Relaxed surfaces of LaRh2Si2 (I4/mmm)

Miller indices refer to the conventional cell with roughly a = 4.1 Å, c = 10.3 Å. A slab's termination, or an adsorbate's site, needn't be the most stable one. Unless it was free, the lattice is the bulk crystal's, which may come from another functional.

A (001) slab (4 La, 8 Rh and 8 Si atoms), relaxed in RPBE:
20
Lattice="4.1617 0 0 0 8.3233 0 0 0 26.0727" pbc="T T F"
La 0 0 8.129
Si 2.081 2.079 9.187
Si 2.081 6.244 9.187
Rh 0 2.075 10.442
Rh 2.081 4.162 10.418
Rh 0 6.248 10.442
Rh 2.081 0 10.487
Si 0 4.162 11.645
Si 0 0 11.745
La 2.081 2.106 13.036
La 2.081 6.218 13.036
Si 0 0 14.328
Si 0 4.162 14.428
Rh 2.081 0 15.585
Rh 0 2.075 15.631
Rh 0 6.248 15.631
Rh 2.081 4.162 15.655
Si 2.081 2.079 16.885
Si 2.081 6.244 16.885
La 0 0 17.944

A (001) slab with N added as an adsorbate (8 La, 1 N, 16 Rh and 16 Si atoms), relaxed in RPBE with the first 26 atoms held:
41
Lattice="8.3233 0 0 0 8.3233 0 0 0 26.0727" pbc="T T F"
La 0 0 6.879
La 4.162 0 6.879
Si 2.081 2.079 7.937
Si 6.242 2.079 7.937
Si 2.081 6.244 7.937
Si 6.242 6.244 7.937
Rh 2.081 0 9.237
Rh 6.242 0 9.237
Rh 0 2.075 9.192
Rh 4.162 2.075 9.192
Rh 2.081 4.162 9.168
Rh 6.242 4.162 9.168
Rh 0 6.248 9.192
Rh 4.162 6.248 9.192
Si 0 4.162 10.395
Si 4.162 4.162 10.395
Si 0 0 10.495
Si 4.162 0 10.495
La 2.081 2.106 11.786
La 6.242 2.106 11.786
La 2.081 6.218 11.786
La 6.242 6.218 11.786
Si 0 0 13.078
Si 4.162 0 13.078
Si 0 4.162 13.178
Si 4.162 4.162 13.178
Rh 2.081 8.296 14.273
Rh 6.242 8.321 14.328
Rh 0.008 2.065 14.385
Rh 4.154 2.065 14.385
Rh 2.081 4.144 14.415
Rh 6.243 4.163 14.396
Rh -0.001 6.255 14.374
Rh 4.162 6.254 14.374
Si 2.081 2.082 15.641
Si 6.242 2.071 15.598
Si 2.081 6.233 15.58
Si 6.243 6.255 15.583
La 0.105 0.125 16.868
La 4.057 0.125 16.868
N 2.081 1.263 17.196
